Relaxed structures from a DFT study of these cases:
- cleavage on the (100) plane of Pt (Fm-3m)
- the (100) surface of Pt (Fm-3m); cut between atomic planes 1.97 Å apart

They can include metastable forms, forms that only their symmetry keeps from distorting, and reference structures, such as a clean host or a free molecule. Many lattices were held, and may come from another functional. Learned potentials proposed many of the starting structures, and made any amorphous part.

The crystal (Pt), relaxed in r2SCAN with the lattice free:
{"group": "Fm-3m", "cell": {"a": 3.94}, "sites": [["Pt", "4a", 0, 0, 0]]}

A slab (8 Pt atoms), relaxed in r2SCAN with the first 2 atoms held:
8
Lattice="2.7858 0 0 0 2.7858 0 0 0 26.3" pbc="T T F"
Pt 0 0 12.16
Pt 1.393 1.393 14.129
Pt 1.39 1.404 6.315
Pt 2.782 0.009 8.229
Pt 1.388 1.398 10.187
Pt 2.783 0.001 16.102
Pt 1.385 1.401 18.06
Pt 2.774 0.012 19.972

The crystal (Pt), relaxed in PBEsol with the lattice free:
{"group": "Fm-3m", "cell": {"a": 3.918}, "sites": [["Pt", "4a", 0, 0, 0]]}

The crystal (Pt), relaxed in RPBE with the lattice free:
{"group": "Fm-3m", "cell": {"a": 3.993}, "sites": [["Pt", "4a", 0, 0, 0]]}
